Relaxed structures: Pm-3m Sc3InN(100) on Aea2 Si2CN4(100)

5 cells of Sc3InN(100) on 3 of Si2CN4(100), with [012] along [01-3]; the film is strained by +3.0% and −1.0% in the plane and −0.4% along its normal. The learned potential PET-MAD placed the film on the substrate, for up to three pairs of terminations. DFT then relaxed up to 6 Å on each side of the interface, with the rest of the substrate held and the rest of the film rigid, and the same atoms of each slab alone.

The strained slab of Pm-3m Sc3InN(100) alone (15 In, 15 N and 45 Sc atoms), relaxed in r2SCAN+rVV10:
75
Lattice="7.2527 6.9684 0 -7.2527 6.9684 0 0 0 25.6" pbc="T T F"
Sc 1.485 1.773 7.31
Sc -1.419 3.169 7.267
Sc -4.317 4.56 7.31
Sc 2.933 4.563 7.267
Sc 0.034 5.954 7.31
Sc 4.386 7.348 7.31
Sc -2.869 7.351 7.267
Sc 1.482 8.744 7.267
Sc -1.416 10.135 7.31
Sc 0.032 12.925 7.267
N -0.69 1.074 7.382
N -2.141 5.255 7.382
N 2.211 6.649 7.382
N -3.591 9.436 7.382
N 0.76 10.83 7.382
In 0.763 3.865 9.528
In 5.115 5.259 9.528
In -5.039 6.653 9.528
In -0.687 8.046 9.528
In 3.665 9.44 9.528
Sc -0.69 1.082 9.557
Sc -2.14 5.263 9.557
Sc 2.211 6.657 9.557
Sc -3.591 9.444 9.557
Sc 0.761 10.838 9.557
N -0.691 1.081 11.763
Sc 1.486 1.779 11.764
Sc -1.416 3.171 11.762
Sc -4.316 4.566 11.764
Sc 2.936 4.564 11.762
N -2.141 5.262 11.763
Sc 0.035 5.96 11.764
N 2.21 6.655 11.763
Sc -2.867 7.352 11.762
Sc 4.387 7.354 11.764
Sc 1.485 8.745 11.762
N -3.592 9.443 11.763
Sc -1.415 10.141 11.764
N 0.76 10.836 11.763
Sc 0.035 12.926 11.762
In 0.759 3.867 13.934
In 5.111 5.26 13.934
In -5.043 6.654 13.934
In -0.691 8.048 13.934
In 3.66 9.442 13.934
Sc -0.692 1.081 13.97
Sc -2.143 5.262 13.97
Sc 2.209 6.656 13.97
Sc -3.593 9.443 13.97
Sc 0.758 10.837 13.97
N -0.691 1.075 16.172
Sc 1.485 1.775 16.18
Sc -1.417 3.167 16.178
Sc -4.318 4.562 16.18
Sc 2.934 4.561 16.178
N -2.142 5.256 16.172
Sc 0.034 5.956 16.18
N 2.21 6.65 16.172
Sc -2.868 7.348 16.178
Sc 4.386 7.35 16.18
Sc 1.484 8.742 16.178
N -3.592 9.437 16.172
Sc -1.416 10.137 16.18
N 0.759 10.831 16.172
Sc 0.033 12.923 16.178
In 0.762 3.866 18.24
In 5.114 5.26 18.24
In -5.04 6.653 18.24
In -0.689 8.047 18.24
In 3.663 9.441 18.24
Sc -0.69 1.078 18.333
Sc -2.141 5.259 18.333
Sc 2.211 6.653 18.333
Sc -3.591 9.44 18.333
Sc 0.76 10.834 18.333

The interface (21 C, 15 In, 99 N, 45 Sc and 42 Si atoms), relaxed in r2SCAN+rVV10:
222
Lattice="7.2527 6.9684 0 -7.2527 6.9684 0 0 0 44.8" pbc="T T F"
N -0.733 2.68 7.021
N -3.151 9.649 7.021
N 1.685 9.649 7.021
N -5.366 7.804 7.446
N -0.531 7.804 7.446
N 4.304 7.804 7.446
Si -2.223 2.332 7.515
N -4.987 5.424 7.508
N -0.152 5.425 7.508
N 4.683 5.424 7.508
C -5.122 6.603 7.477
C -0.287 6.603 7.477
C 4.548 6.603 7.477
Si -4.64 9.3 7.515
Si 0.195 9.3 7.515
Si -0.022 3.79 8.037
Si -2.439 10.758 8.037
Si 2.396 10.758 8.037
N -3.172 3.497 8.313
N 1.663 3.497 8.313
N -0.755 10.465 8.313
N -0.738 3.741 9.652
N -3.155 10.709 9.652
N 1.68 10.709 9.652
Si -2.417 4.102 9.771
Si 2.419 4.102 9.771
Si 0.001 11.07 9.771
N -2.688 5.763 9.955
N 2.147 5.763 9.955
N -0.27 12.732 9.955
C -2.635 6.93 10.254
C 2.201 6.93 10.254
C 7.036 6.93 10.254
N -0.228 1.131 10.54
N -2.646 8.1 10.54
N 2.189 8.1 10.54
Si 0.004 2.788 10.88
Si -2.413 9.756 10.88
Si 2.422 9.756 10.88
N -3.163 3.189 11.039
N 1.672 3.189 11.039
N -0.746 10.158 11.039
N -0.737 3.167 12.39
N -3.154 10.136 12.39
N 1.681 10.136 12.39
Si -2.412 2.816 12.545
Si 2.423 2.816 12.545
Si 0.005 9.784 12.545
N -5.109 8.164 12.929
N -0.274 8.164 12.929
N 4.561 8.164 12.929
C -5.077 6.968 13.071
C -0.242 6.968 13.071
C 4.593 6.968 13.071
N -5.109 5.772 13.212
N -0.274 5.772 13.212
N 4.561 5.772 13.212
Si 0.005 4.153 13.596
Si -2.412 11.121 13.596
Si 2.423 11.121 13.596
N -3.154 3.801 13.751
N 1.681 3.801 13.751
N -0.737 10.769 13.751
N -0.737 3.801 15.114
N -3.154 10.769 15.114
N 1.681 10.769 15.114
Si -2.412 4.153 15.268
Si 2.423 4.153 15.268
Si 0.005 11.121 15.268
N -2.692 5.772 15.653
N 2.144 5.772 15.653
N -0.274 12.741 15.653
C -2.66 6.968 15.794
C 2.175 6.968 15.794
C 7.01 6.968 15.794
N -0.274 1.196 15.935
N -2.692 8.164 15.935
N 2.144 8.164 15.935
Si 0.005 2.816 16.32
Si -2.412 9.784 16.32
Si 2.423 9.784 16.32
N -3.154 3.167 16.474
N 1.681 3.167 16.474
N -0.737 10.136 16.474
N -0.737 3.167 17.837
N -3.154 10.136 17.837
N 1.681 10.136 17.837
Si -2.412 2.816 17.992
Si 2.423 2.816 17.992
Si 0.005 9.784 17.992
N -5.109 8.164 18.376
N -0.274 8.164 18.376
N 4.561 8.164 18.376
C -5.077 6.968 18.517
C -0.242 6.968 18.517
C 4.593 6.968 18.517
N -5.109 5.772 18.659
N -0.274 5.772 18.659
N 4.561 5.772 18.659
Si 0.005 4.153 19.043
Si -2.412 11.121 19.043
Si 2.423 11.121 19.043
N -3.154 3.801 19.197
N 1.681 3.801 19.197
N -0.737 10.769 19.197
N -0.753 3.802 20.546
N -3.141 10.742 20.561
N 1.675 10.731 20.552
Si -2.433 4.111 20.731
Si 2.439 4.164 20.705
Si 0 11.093 20.734
N 2.233 5.81 21.071
N -2.762 5.716 21.18
C 7.021 6.951 21.241
N -0.267 12.718 21.152
N -0.251 1.184 21.332
C -2.657 6.913 21.275
C 2.153 6.979 21.348
N -2.614 8.111 21.387
Si 0.001 2.813 21.73
N 2.014 8.141 21.652
Si -2.395 9.748 21.767
Si 2.386 9.8 21.821
N -3.162 3.054 21.892
N 1.671 3.159 21.867
N -0.717 10.093 21.962
N -0.765 3.2 23.237
N -3.216 10.101 23.25
N 1.672 10.389 23.293
Si -2.369 2.603 23.366
Si 2.35 2.8 23.404
N 0.084 5.979 23.55
N 4.877 7.826 23.534
N -5.064 8.036 23.633
Si 0.012 10.011 23.555
C 0.038 7.148 23.816
C 4.636 6.757 24.023
C -4.724 6.933 23.961
N -0.032 8.327 24.234
Si -0.015 4.357 24.343
N -4.342 5.846 24.418
N 1.576 3.723 24.589
N 4.358 5.702 24.608
Si -2.499 10.931 24.571
N -0.797 11.026 24.623
Si 2.617 11.028 24.611
N -3.163 3.213 24.709
Sc -1.032 12.135 26.529
Sc 1.769 3.795 26.639
Sc -4.141 6.571 26.623
Sc 0.275 8.105 26.562
Sc 4.567 9.453 26.599
In -1.109 5.175 26.699
In -2.699 9.44 26.81
In 0.275 1.03 26.889
In 3.153 6.63 26.912
In 1.695 10.797 26.958
Sc -1.879 7.327 28.749
Sc 1.006 5.925 28.845
Sc 5.37 7.304 28.85
N 0.278 8.013 28.849
Sc -0.433 3.11 28.893
N 1.73 3.83 28.947
Sc -3.299 4.532 28.876
Sc 3.918 4.546 28.918
N -4.044 6.627 28.86
Sc -4.803 8.71 28.884
Sc 2.467 8.696 28.905
N 4.643 9.398 28.919
Sc -0.44 10.113 28.891
N -1.146 12.195 28.905
Sc 1.008 12.921 28.913
In 0.288 1.042 31.138
Sc 1.736 3.833 31.106
In -1.157 5.237 31.098
Sc -4.031 6.623 31.081
In 3.184 6.625 31.119
Sc 0.262 8.015 31.077
In -2.61 9.399 31.109
Sc 4.644 9.411 31.097
In 1.748 10.803 31.12
Sc -1.154 12.188 31.097
Sc -0.434 3.137 33.312
N 1.742 3.832 33.312
Sc -3.335 4.529 33.311
Sc 3.918 4.531 33.312
Sc 1.016 5.923 33.311
N -4.061 6.62 33.312
Sc -1.884 7.318 33.312
Sc 5.368 7.316 33.311
N 0.291 8.014 33.312
Sc -4.786 8.71 33.311
Sc 2.468 8.712 33.312
N 4.643 9.407 33.312
Sc -0.434 10.104 33.311
N -1.159 12.195 33.312
Sc 1.017 12.893 33.312
In 0.288 1.043 35.541
Sc 1.739 3.833 35.517
In -1.163 5.224 35.541
Sc -4.063 6.621 35.517
In 3.189 6.618 35.541
Sc 0.289 8.014 35.517
In -2.613 9.405 35.541
Sc 4.64 9.408 35.517
In 1.738 10.799 35.541
Sc -1.162 12.195 35.517
N 1.744 3.823 37.689
N -4.059 6.611 37.689
N 0.293 8.004 37.689
N 4.645 9.398 37.689
N -1.157 12.185 37.689
Sc -0.43 3.128 37.767
Sc -3.334 4.523 37.804
Sc 3.921 4.522 37.767
Sc 1.018 5.917 37.804
Sc -1.881 7.309 37.767
Sc 5.369 7.311 37.804
Sc -4.785 8.704 37.804
Sc 2.471 8.703 37.767
Sc -0.433 10.098 37.804
Sc 1.02 12.884 37.767

The strained slab of Pm-3m Sc3InN(100) alone (15 In, 15 N and 45 Sc atoms), relaxed in r2SCAN+rVV10:
75
Lattice="7.2527 6.9684 0 -7.2527 6.9684 0 0 0 25.6" pbc="T T F"
Sc 1.791 3.827 7.23
Sc -4.011 6.614 7.23
Sc 0.34 8.008 7.23
Sc 4.692 9.401 7.23
Sc -1.11 12.189 7.23
In 0.341 1.039 7.336
In -1.11 5.22 7.336
In 3.242 6.614 7.336
In -2.561 9.401 7.336
In 1.791 10.795 7.336
Sc -0.385 3.13 9.399
N 1.791 3.827 9.41
Sc -3.286 4.524 9.391
Sc 3.967 4.524 9.399
Sc 1.066 5.917 9.391
N -4.011 6.614 9.41
Sc -1.835 7.311 9.399
Sc 5.418 7.311 9.391
N 0.341 8.008 9.41
Sc -4.736 8.705 9.391
Sc 2.516 8.705 9.399
N 4.692 9.402 9.41
Sc -0.385 10.098 9.391
N -1.11 12.189 9.41
Sc 1.066 12.886 9.399
In 0.34 1.04 11.641
Sc 1.791 3.827 11.62
In -1.111 5.221 11.641
Sc -4.011 6.615 11.62
In 3.241 6.614 11.641
Sc 0.34 8.008 11.62
In -2.561 9.402 11.641
Sc 4.692 9.402 11.62
In 1.79 10.796 11.641
Sc -1.11 12.189 11.62
Sc -0.385 3.132 13.84
N 1.79 3.827 13.839
Sc -3.287 4.524 13.839
Sc 3.967 4.526 13.84
Sc 1.065 5.918 13.839
N -4.012 6.615 13.839
Sc -1.836 7.313 13.84
Sc 5.416 7.311 13.839
N 0.34 8.008 13.839
Sc -4.737 8.705 13.839
Sc 2.516 8.707 13.84
N 4.691 9.402 13.839
Sc -0.386 10.098 13.839
N -1.111 12.189 13.839
Sc 1.065 12.888 13.84
Sc 1.788 3.828 16.045
Sc -4.014 6.616 16.045
Sc 0.337 8.009 16.045
Sc 4.689 9.403 16.045
Sc -1.113 12.19 16.045
In 0.336 1.038 16.069
In -1.114 5.219 16.069
In 3.238 6.613 16.069
In -2.565 9.4 16.069
In 1.787 10.794 16.069
N 1.792 3.818 18.217
N -4.01 6.605 18.217
N 0.342 7.999 18.217
N 4.693 9.393 18.217
N -1.109 12.18 18.217
Sc -0.382 3.123 18.295
Sc -3.285 4.518 18.331
Sc 3.97 4.517 18.295
Sc 1.066 5.912 18.331
Sc -1.832 7.304 18.295
Sc 5.418 7.305 18.331
Sc -4.736 8.699 18.331
Sc 2.52 8.698 18.295
Sc -0.384 10.093 18.331
Sc 1.069 12.879 18.295
